Relaxed surfaces of Ni7Pt4Te (Immm)

Miller indices refer to the conventional cell with roughly a = 3.7 Å, b = 3.7 Å, c = 49.2 Å. A slab's termination, or an adsorbate's site, needn't be the most stable one. Unless it was free, the lattice is the bulk crystal's, which may come from another functional.

A (001) slab (14 Ni, 8 Pt and 2 Te atoms, net moment 13.6 μB), relaxed in r2SCAN:
24
Lattice="3.7532 0 0 0 3.7572 0 0 0 35.5991" pbc="T T F"
Te 1.877 0 7.14
Pt 0 0 9.019
Pt 1.877 1.879 9.025
Ni 1.877 0 10.846
Ni 0 1.879 10.894
Pt 0 0 12.589
Ni 1.877 1.879 12.596
Ni 1.877 0 14.331
Ni 0 1.879 14.324
Pt 0 0 16.066
Ni 1.877 1.879 16.065
Ni 1.877 0 17.8
Ni 0 1.879 17.8
Pt 0 0 19.534
Ni 1.877 1.879 19.534
Ni 1.877 0 21.268
Ni 0 1.879 21.275
Pt 0 0 23.01
Ni 1.877 1.879 23.004
Ni 0 1.879 24.705
Ni 1.877 0 24.753
Pt 0 0 26.58
Pt 1.877 1.879 26.574
Te 1.877 0 28.459

A (001) slab with H added as an adsorbate (1 H, 28 Ni, 16 Pt and 4 Te atoms, net moment 27.1 μB), relaxed in r2SCAN with the first 42 atoms held:
49
Lattice="3.7532 3.7572 0 -3.7532 3.7572 0 0 0 35.5991" pbc="T T F"
Te -1.877 3.757 5.892
Te 1.877 3.757 5.892
Pt 0 0 7.772
Pt -1.877 1.879 7.778
Pt 1.877 1.879 7.778
Pt 0 3.757 7.772
Ni 0 1.879 9.646
Ni -1.877 3.757 9.598
Ni 1.877 3.757 9.598
Ni 0 5.636 9.646
Pt 0 0 11.34
Ni -1.877 1.879 11.347
Ni 1.877 1.879 11.347
Pt 0 3.757 11.34
Ni 0 1.879 13.075
Ni -1.877 3.757 13.082
Ni 1.877 3.757 13.082
Ni 0 5.636 13.075
Pt 0 0 14.816
Ni -1.877 1.879 14.816
Ni 1.877 1.879 14.816
Pt 0 3.757 14.816
Ni 0 1.879 16.55
Ni -1.877 3.757 16.55
Ni 1.877 3.757 16.55
Ni 0 5.636 16.55
Pt 0 0 18.283
Ni -1.877 1.879 18.283
Ni 1.877 1.879 18.283
Pt 0 3.757 18.283
Ni 0 1.879 20.024
Ni -1.877 3.757 20.017
Ni 1.877 3.757 20.017
Ni 0 5.636 20.024
Pt 0 0 21.759
Ni -1.877 1.879 21.752
Ni 1.877 1.879 21.752
Pt 0 3.757 21.759
Ni 0 1.879 23.453
Ni -1.877 3.757 23.501
Ni 1.877 3.757 23.501
Ni 0 5.636 23.453
Pt 0 0.02 25.323
Pt -1.857 1.877 25.383
Pt 1.857 1.877 25.383
Pt 0 3.732 25.423
H 0 5.616 25.475
Te -1.904 3.756 27.315
Te 1.904 3.756 27.315

A (001) slab with CO added as an adsorbate (1 C, 28 Ni, 1 O, 16 Pt and 4 Te atoms, net moment 26.9 μB), relaxed in r2SCAN with the first 42 atoms held:
50
Lattice="3.7532 3.7572 0 -3.7532 3.7572 0 0 0 35.5991" pbc="T T F"
Te -1.877 3.757 5.892
Te 1.877 3.757 5.892
Pt 0 0 7.772
Pt -1.877 1.879 7.778
Pt 1.877 1.879 7.778
Pt 0 3.757 7.772
Ni 0 1.879 9.646
Ni -1.877 3.757 9.598
Ni 1.877 3.757 9.598
Ni 0 5.636 9.646
Pt 0 0 11.34
Ni -1.877 1.879 11.347
Ni 1.877 1.879 11.347
Pt 0 3.757 11.34
Ni 0 1.879 13.075
Ni -1.877 3.757 13.082
Ni 1.877 3.757 13.082
Ni 0 5.636 13.075
Pt 0 0 14.816
Ni -1.877 1.879 14.816
Ni 1.877 1.879 14.816
Pt 0 3.757 14.816
Ni 0 1.879 16.55
Ni -1.877 3.757 16.55
Ni 1.877 3.757 16.55
Ni 0 5.636 16.55
Pt 0 0 18.283
Ni -1.877 1.879 18.283
Ni 1.877 1.879 18.283
Pt 0 3.757 18.283
Ni 0 1.879 20.024
Ni -1.877 3.757 20.017
Ni 1.877 3.757 20.017
Ni 0 5.636 20.024
Pt 0 0 21.759
Ni -1.877 1.879 21.752
Ni 1.877 1.879 21.752
Pt 0 3.757 21.759
Ni 0 1.879 23.453
Ni -1.877 3.757 23.501
Ni 1.877 3.757 23.501
Ni 0 5.636 23.453
Pt -1.876 1.879 25.331
Pt 1.876 1.879 25.331
Pt 0 3.757 25.295
Pt 0 0 25.367
Te -1.862 3.757 27.213
Te 1.862 3.757 27.213
C 0.008 3.488 30.709
O 0.009 4.535 31.128
